Relaxed point defects in As2Se2S (C2/m)

Each is one defect in a periodic cell, named by the atoms that it adds and removes. Nearby atoms may have rearranged, and its site needn't be the most stable one. Unless it was free, the lattice is the bulk crystal's, which may come from another functional.

One interstitial Fe atom (As20FeS10Se20, charge +3, atomic moments summing to 4.5 μB), loosely relaxed in r2SCAN+rVV10:
51
Lattice="-0.9643 0 9.4058 6.8652 -9.181 0.0004 6.8652 9.181 0.0004" pbc="T T T"
S 4.862 -5.511 0.409
S 4.862 -1.83 0.41
S 11.693 0.036 0.404
S 4.827 1.804 0.404
S 4.78 5.511 0.444
As 9.375 -3.67 0.79
As 2.726 -1.908 1.196
As 9.567 0.163 1.237
As 2.7 1.677 1.237
As 9.592 3.747 1.199
Se 6.921 3.791 2.644
Se 6.919 7.225 2.647
Se 6.889 -7.301 2.672
Se 6.961 -3.671 2.675
Se 6.889 -0.039 2.669
Fe 4.775 5.514 2.79
Se 3.421 -3.671 3.084
Se 3.242 -0.008 3.14
Se 10.106 1.848 3.14
Se 3.411 3.558 3.248
Se 10.273 -1.719 3.25
As 7.925 -5.47 4.009
As 7.921 -1.871 4.008
As 0.952 0.037 3.982
As 7.814 1.803 3.982
As 8.061 5.508 4.043
As 11.759 0.037 5.438
As 4.894 1.803 5.437
As 4.922 -5.51 5.482
As 4.925 -1.835 5.482
As 4.885 5.508 5.498
Se 9.47 -3.669 6.247
Se 2.606 -1.828 6.291
Se 9.437 0.027 6.311
Se 2.573 1.809 6.312
Se 9.469 3.668 6.292
Se 5.874 -7.349 6.841
Se 5.86 -3.673 6.831
Se 5.873 0.006 6.841
Se 5.874 3.634 6.764
Se 5.871 7.384 6.763
As 3.202 -3.672 8.074
As 10.059 -1.696 8.065
As 3.196 3.534 8.065
As 3.277 -0.056 8.232
As 10.142 1.893 8.233
S 7.898 -5.49 8.851
S 7.896 -1.854 8.851
S 1.088 -0.012 9.023
S 7.953 1.849 9.024
S 7.928 5.509 8.968

One interstitial Ni atom (As20NiS10Se20, charge +2, atomic moments summing to 1.7 μB), loosely relaxed in r2SCAN+rVV10:
51
Lattice="-0.9643 0 9.4058 6.8652 -9.181 0.0004 6.8652 9.181 0.0004" pbc="T T T"
S 4.871 -5.512 0.408
S 4.871 -1.828 0.408
S 11.674 0.012 0.413
S 4.809 1.831 0.412
S 4.779 5.509 0.605
As 9.414 -3.667 0.976
As 2.738 -1.887 1.184
As 9.53 0.111 1.229
As 2.665 1.734 1.228
As 9.602 3.735 1.183
Se 6.903 3.784 2.606
Se 6.902 7.237 2.607
Se 6.886 -7.315 2.66
Se 6.863 -3.67 2.702
Se 6.885 -0.029 2.663
Ni 4.9 5.504 3.005
Se 3.417 -3.671 3.09
Se 10.196 -1.772 3.143
Se 3.242 0.003 3.126
Se 10.107 1.836 3.13
Se 3.328 3.602 3.147
As 7.9 -5.457 4.023
As 7.904 -1.885 4.022
As 0.944 0.012 3.951
As 7.81 1.826 3.952
As 8.04 5.51 3.976
As 11.753 0.022 5.431
As 4.89 1.817 5.434
As 4.943 -5.513 5.48
As 4.946 -1.83 5.482
As 4.834 5.508 5.462
Se 9.442 -3.67 6.206
Se 2.633 -1.83 6.279
Se 9.457 -0.007 6.339
Se 2.593 1.844 6.338
Se 9.496 3.669 6.278
Se 5.898 3.666 6.698
Se 5.896 7.352 6.695
Se 5.892 -7.365 6.816
Se 5.907 -3.673 6.81
Se 5.892 0.021 6.82
As 3.242 -3.672 8.093
As 10.076 -1.726 8.165
As 3.252 -0.041 8.187
As 10.119 1.88 8.19
As 3.211 3.564 8.168
S 7.92 -5.486 8.904
S 7.92 -1.858 8.9
S 1.086 -0.031 8.977
S 7.952 1.867 8.979
S 7.963 5.507 8.951

One interstitial Ni atom (As20NiS10Se20, charge +4), loosely relaxed in r2SCAN+rVV10:
51
Lattice="-0.9643 0 9.4058 6.8652 -9.181 0.0004 6.8652 9.181 0.0004" pbc="T T T"
S 4.957 5.607 0.235
S 11.836 -0.12 0.251
S 4.891 1.882 0.345
S 4.906 -5.542 0.359
S 4.741 -1.827 0.483
As 9.663 -3.637 1.033
As 9.674 -0.017 1.049
As 2.722 1.816 1.103
As 9.605 3.704 1.132
As 2.703 -1.832 1.426
Se 7.001 -0.011 2.547
Se 6.99 -3.663 2.563
Se 7.018 -7.281 2.679
Se 7.029 3.605 2.66
Se 10.216 -1.83 3.023
Se 6.815 7.334 3.009
Se 3.347 -3.647 3.129
Se 3.35 -0.022 3.133
Se 10.38 1.802 3.288
Se 3.511 3.696 3.302
As 7.89 -1.837 3.942
As 7.931 -5.426 3.987
As 7.948 1.747 3.975
As 1.141 0.1 4.125
As 7.994 5.405 4.117
Ni 5.015 7.33 4.673
As 11.271 0.333 5.144
As 4.376 5.156 5.122
As 4.884 -5.367 5.408
As 4.869 1.693 5.413
As 4.835 -1.837 5.566
Se 2.581 1.813 6.284
Se 9.465 3.682 6.299
Se 9.232 -3.655 6.369
Se 2.481 -1.844 6.405
Se 9.243 -0.001 6.38
Se 5.805 -7.402 6.485
Se 5.796 3.74 6.473
Se 5.779 7.388 6.837
Se 5.795 -3.646 6.932
Se 5.784 -0.028 6.942
As 10.336 -1.817 8.024
As 10.137 1.926 8.117
As 3.266 3.599 8.11
As 3.186 -3.67 8.202
As 3.177 -0.004 8.187
S 7.979 -5.523 8.916
S 8.077 -1.841 8.95
S 7.989 1.85 8.932
S 1.003 0.156 9.083
S 7.881 5.35 9.09

One interstitial Ni atom (As20NiS10Se20), relaxed in r2SCAN+rVV10:
51
Lattice="-0.9643 0 9.4058 6.8652 -9.181 0.0004 6.8652 9.181 0.0004" pbc="T T T"
S 4.83 -5.473 0.449
S 4.828 -1.868 0.449
S 4.842 5.511 0.421
S 11.782 0.038 0.479
S 4.916 1.799 0.481
As 9.506 -3.67 0.759
As 2.684 -1.847 1.231
As 9.554 3.691 1.237
As 9.695 0.038 1.372
As 2.832 1.806 1.382
Se 6.932 -7.31 2.591
Se 6.933 -0.036 2.592
Se 6.872 3.648 2.609
Se 6.87 7.37 2.61
Se 6.507 -3.673 2.71
Ni 8.822 -3.676 2.921
Se 3.32 0.007 3.143
Se 10.186 1.828 3.142
Se 3.246 -3.674 3.218
Se 10.24 -1.796 3.358
Se 3.373 3.626 3.352
As 0.982 0.039 3.925
As 7.849 1.797 3.924
As 7.803 -5.465 4.035
As 7.808 -1.88 4.034
As 7.821 5.508 3.955
As 4.923 5.51 5.339
As 4.868 -5.51 5.526
As 4.872 -1.834 5.526
As 11.748 0.022 5.463
As 4.885 1.811 5.47
Se 9.575 -3.672 6.339
Se 2.573 -1.817 6.323
Se 9.434 3.654 6.327
Se 9.464 0.007 6.38
Se 2.598 1.83 6.383
Se 5.912 3.651 6.714
Se 5.912 7.366 6.71
Se 5.867 -7.342 6.852
Se 5.831 -3.673 6.86
Se 5.871 -0.004 6.856
As 10.207 -1.8 8.105
As 3.341 3.639 8.107
As 3.186 -3.671 8.194
As 3.225 0.002 8.235
As 10.093 1.836 8.233
S 8.012 -5.496 8.846
S 8.012 -1.848 8.839
S 7.896 5.507 9.026
S 1.09 0.019 9.086
S 7.957 1.809 9.089

One interstitial Ni atom (As20NiS10Se20, charge +1, atomic moments summing to 0.9 μB), loosely relaxed in r2SCAN+rVV10:
51
Lattice="-0.9643 0 9.4058 6.8652 -9.181 0.0004 6.8652 9.181 0.0004" pbc="T T T"
S 4.852 -5.507 0.404
S 4.853 -1.833 0.405
S 11.681 0.011 0.43
S 4.818 1.832 0.433
S 4.818 5.511 0.661
As 9.473 -3.671 1.123
As 2.717 -1.855 1.188
As 9.579 3.703 1.183
As 9.549 0.039 1.27
As 2.685 1.805 1.271
Se 6.844 -7.333 2.609
Se 6.815 -3.672 2.644
Se 6.846 -0.01 2.613
Se 6.881 3.749 2.6
Se 6.88 7.276 2.6
Ni 5.111 5.505 2.987
Se 3.384 -3.671 3.099
Se 10.131 -1.826 3.129
Se 3.254 0.021 3.131
Se 10.118 1.817 3.135
Se 3.262 3.661 3.131
As 0.946 0.02 3.93
As 7.812 1.819 3.932
As 7.798 -5.486 3.974
As 7.806 -1.86 3.975
As 7.995 5.511 3.959
As 11.775 0.017 5.441
As 4.914 1.819 5.447
As 4.899 5.508 5.421
As 4.932 -5.515 5.469
As 4.936 -1.827 5.471
Se 9.507 -3.672 6.2
Se 2.628 -1.823 6.269
Se 9.478 -0.034 6.339
Se 2.618 1.873 6.341
Se 9.49 3.664 6.267
Se 5.94 3.668 6.696
Se 5.938 7.351 6.692
Se 5.897 -7.358 6.811
Se 5.903 -3.673 6.794
Se 5.9 0.013 6.817
As 3.22 -3.672 8.105
As 10.091 -1.751 8.177
As 3.225 -0.028 8.195
As 10.089 1.866 8.197
As 3.23 3.589 8.184
S 7.957 -5.48 8.936
S 7.955 -1.866 8.935
S 1.077 -0.033 8.977
S 7.939 1.87 8.977
S 7.949 5.506 8.955

One interstitial Ni atom (As20NiS10Se20, charge +3, atomic moments summing to 1 μB), loosely relaxed in r2SCAN+rVV10:
51
Lattice="-0.9643 0 9.4058 6.8652 -9.181 0.0004 6.8652 9.181 0.0004" pbc="T T T"
S 4.87 -5.507 0.409
S 4.872 -1.836 0.409
S 11.671 -0.008 0.396
S 4.806 1.849 0.399
S 4.788 5.509 0.7
As 9.4 -3.67 1.015
As 2.734 -1.895 1.192
As 9.504 0.124 1.21
As 2.638 1.717 1.212
As 9.596 3.739 1.191
Se 6.887 -7.318 2.646
Se 6.904 3.793 2.597
Se 6.906 7.232 2.599
Se 6.878 -3.67 2.73
Se 6.888 -0.027 2.652
Ni 4.911 5.507 3.021
Se 3.414 -3.671 3.091
Se 10.205 -1.777 3.108
Se 3.248 0.022 3.115
Se 10.113 1.817 3.116
Se 3.334 3.613 3.11
As 0.936 0.026 3.939
As 7.801 1.813 3.94
As 7.922 -5.456 4.036
As 7.928 -1.892 4.038
As 8.036 5.511 3.976
As 11.771 0.03 5.433
As 4.904 1.809 5.436
As 4.803 5.509 5.426
As 4.954 -5.516 5.483
As 4.956 -1.826 5.484
Se 9.41 -3.67 6.141
Se 2.64 -1.823 6.283
Se 9.504 3.66 6.28
Se 9.472 -0.03 6.365
Se 2.606 1.867 6.368
Se 5.894 3.688 6.656
Se 5.895 7.329 6.654
Se 5.898 -7.366 6.827
Se 5.902 -3.672 6.817
Se 5.898 0.023 6.831
As 3.24 -3.672 8.099
As 10.06 -1.709 8.193
As 3.263 -0.061 8.188
As 10.128 1.901 8.187
As 3.195 3.547 8.198
S 7.91 -5.474 8.91
S 7.91 -1.869 8.906
S 1.084 -0.049 8.976
S 7.948 1.888 8.974
S 7.957 5.507 8.967
